Relaxed structures from a DFT study of the aqueous equilibrium [MoO2(OH)2(H2O)] + C6H5NO2 ⇌ [MoO2(C6H4NO2)(OH)(H2O)] + H2O; ligand, in any protonation state: picolinate

They can include metastable forms and fragments. Learned potentials proposed many of the starting structures.

A dissolved species (6 C, 7 H, 1 Mo, 1 N and 6 O atoms, singlet), relaxed in B3LYP-D4 in a continuum of water:
21
pbc="F F F"
Mo -1.809 0.467 1.232
N -0.13 0.226 -0.349
C 0.619 1.217 -0.846
C 1.574 0.978 -1.837
C 1.749 -0.321 -2.313
C 0.963 -1.351 -1.786
C 0.034 -1.03 -0.803
C -0.872 -2.035 -0.157
O -1.664 -1.52 0.744
O -0.862 -3.223 -0.452
H 0.448 2.214 -0.439
H 2.168 1.809 -2.221
H 2.489 -0.534 -3.087
H 1.061 -2.383 -2.124
O 0.166 -0.185 2.43
O -1.067 2.201 1.471
O -3.027 0.875 0.123
O -2.58 0.112 2.716
H 1.014 0.208 2.168
H 0.099 -0.042 3.388
H -0.372 2.32 2.14

A dissolved species (6 C, 5 H, 1 Mo, 1 N and 5 O atoms, singlet), relaxed in B3LYP-D4 in a continuum of water:
18
pbc="F F F"
Mo -2.19 -0.927 0.576
N -0.108 -0.068 0.228
C 0.709 0.403 1.183
C 1.971 0.913 0.875
C 2.394 0.933 -0.453
C 1.543 0.433 -1.443
C 0.304 -0.059 -1.058
C -0.69 -0.638 -2.017
O -0.496 -0.721 -3.22
O -1.779 -1.044 -1.42
H 0.345 0.366 2.208
H 2.605 1.287 1.68
H 3.377 1.329 -0.718
H 1.824 0.418 -2.496
O -1.806 -0.408 2.356
O -3.679 -0.154 0.309
O -2.434 -2.59 0.804
H -1.89 0.529 2.607

A dissolved species (6 C, 5 H, 1 Mo, 1 N and 5 O atoms, singlet), relaxed in B3LYP-D4 in a continuum of water:
18
pbc="F F F"
Mo 1.864 1.269 -3.185
N -0.01 -1.354 1.157
C -0.805 -1.532 2.221
C -1.775 -0.577 2.513
C -1.893 0.542 1.689
C -1.042 0.692 0.584
C -0.092 -0.285 0.334
C 0.891 -0.269 -0.804
O 1.695 -1.178 -0.936
O 0.781 0.774 -1.579
H -0.641 -2.435 2.809
H -2.422 -0.721 3.379
H -2.646 1.303 1.9
H -1.113 1.553 -0.078
O 1.211 2.737 -3.819
O 1.774 0.03 -4.384
O 3.515 1.511 -2.743
H 0.707 -2.058 0.94

A dissolved species (6 C, 9 H, 1 Mo, 1 N and 7 O atoms, singlet), relaxed in B3LYP-D4 in a continuum of water:
24
pbc="F F F"
Mo 0.974 -1.001 2.028
N 0.516 1.129 -0.848
C 1.149 2.098 -1.526
C 0.86 2.309 -2.87
C -0.087 1.491 -3.487
C -0.725 0.487 -2.75
C -0.408 0.317 -1.408
C -1.077 -0.74 -0.544
O -0.752 -0.765 0.693
O -1.912 -1.476 -1.075
H 1.879 2.682 -0.965
H 1.377 3.099 -3.414
H -0.332 1.631 -4.542
H -1.47 -0.165 -3.204
O -0.391 -2.852 2.395
O 1.436 0.654 1.69
O 1.697 -1.386 3.552
O 1.823 -1.942 0.854
O -0.79 -0.129 3.306
H 0.792 0.989 0.158
H -0.727 -2.945 3.302
H -1.178 -2.806 1.826
H -1.063 -0.683 4.056
H -1.593 0.003 2.774

A dissolved species with 12 outer waters (6 C, 31 H, 1 Mo, 1 N and 18 O atoms, singlet), relaxed in B3LYP-D4 in a continuum of water:
57
pbc="F F F"
Mo -0.83 0.239 0.348
N 1.027 0.342 -1.054
C 1.416 1.412 -1.755
C 2.522 1.364 -2.607
C 3.233 0.171 -2.728
C 2.831 -0.939 -1.98
C 1.723 -0.805 -1.151
C 1.223 -1.901 -0.26
O 0.233 -1.555 0.498
O 1.736 -3.023 -0.253
H 0.832 2.322 -1.627
H 2.81 2.257 -3.162
H 4.1 0.105 -3.389
H 3.364 -1.888 -2.025
O 0.977 0.905 1.659
O -1.032 2.073 -0.042
O -1.884 -0.376 -0.835
O -1.595 -0.003 1.855
H 1.675 1.413 1.219
H 0.73 1.427 2.473
H -0.754 2.803 0.605
O -0.488 3.967 1.664
H 0.294 4.491 1.432
H -0.244 3.485 2.491
O 1.258 -4.939 1.731
H 2.074 -5.005 2.25
H 1.457 -4.282 1.027
O -0.781 -2.594 -3.034
H -0.644 -1.678 -3.358
H 0.097 -3.027 -3.06
O -1.38 0.673 5.101
H -0.884 -0.183 5.019
H -1.454 0.836 6.053
O -1.752 2.175 -2.744
H -1.557 3.03 -3.156
H -1.472 2.267 -1.805
O -3.963 2.553 0.216
H -4.239 2.235 -0.671
H -2.996 2.43 0.208
O 0.07 -1.615 4.823
H -0.172 -2.175 4.039
H 0.991 -1.357 4.67
O -0.64 -3.127 2.676
H -0.012 -3.868 2.516
H -0.457 -2.537 1.917
O 1.654 -4.071 -2.901
H 1.865 -3.787 -1.989
H 2.376 -3.713 -3.44
O -0.578 0.016 -4.085
H 0.344 0.257 -4.258
H -0.945 0.777 -3.579
O 0.221 2.357 3.77
H -0.392 1.786 4.315
H 0.93 2.638 4.369
O -4.438 1.612 -2.403
H -4.977 2.2 -2.953
H -3.504 1.827 -2.638

A dissolved species with 12 outer waters (6 C, 31 H, 1 Mo, 1 N and 18 O atoms, singlet), relaxed in B3LYP-D4 in a continuum of water:
57
pbc="F F F"
Mo -1.076 0.082 -1.084
N 0.519 0.458 -2.727
C 1.014 1.651 -3.068
C 1.904 1.79 -4.136
C 2.28 0.655 -4.856
C 1.758 -0.588 -4.49
C 0.877 -0.639 -3.416
C 0.237 -1.907 -2.929
O -0.544 -1.737 -1.899
O 0.435 -2.993 -3.46
H 0.689 2.507 -2.475
H 2.289 2.778 -4.391
H 2.974 0.737 -5.696
H 2.021 -1.503 -5.021
O 0.912 -0.25 -0.067
O -0.756 1.837 -0.51
O -2.292 0.413 -2.239
O -1.853 -0.687 0.249
H 1.512 -0.992 -0.352
H 0.893 -0.245 0.927
H -0.201 2.054 0.3
O 3.077 -1.831 2.94
H 3.883 -1.61 2.449
H 2.641 -2.541 2.41
O -3.474 0.921 1.982
H -2.956 1.753 2.105
H -2.939 0.375 1.374
O -3.346 -0.364 4.365
H -3.436 0.304 5.061
H -3.432 0.137 3.509
O -2.051 3.25 2.41
H -1.104 3.024 2.261
H -2.107 3.502 3.344
O -0.918 -2.898 1.773
H -1.21 -2.194 1.159
H -0.917 -2.451 2.651
O -1.97 0.727 -5.082
H -1.024 0.885 -5.216
H -2.067 0.641 -4.113
O -0.871 -1.398 4.095
H -1.772 -1.011 4.269
H -0.564 -1.761 4.939
O 0.501 2.442 1.733
H 0.8 1.592 2.146
H 1.275 3.024 1.699
O 1.646 -3.634 1.416
H 0.683 -3.395 1.525
H 1.7 -4.596 1.517
O 1.021 -0.052 2.617
H 0.311 -0.475 3.157
H 1.831 -0.594 2.784
O 2.527 -2.26 -0.759
H 2.281 -2.864 -0.015
H 3.454 -2.027 -0.599
O -1.944 3.966 -1.826
H -1.62 4.768 -1.392
H -1.503 3.231 -1.346
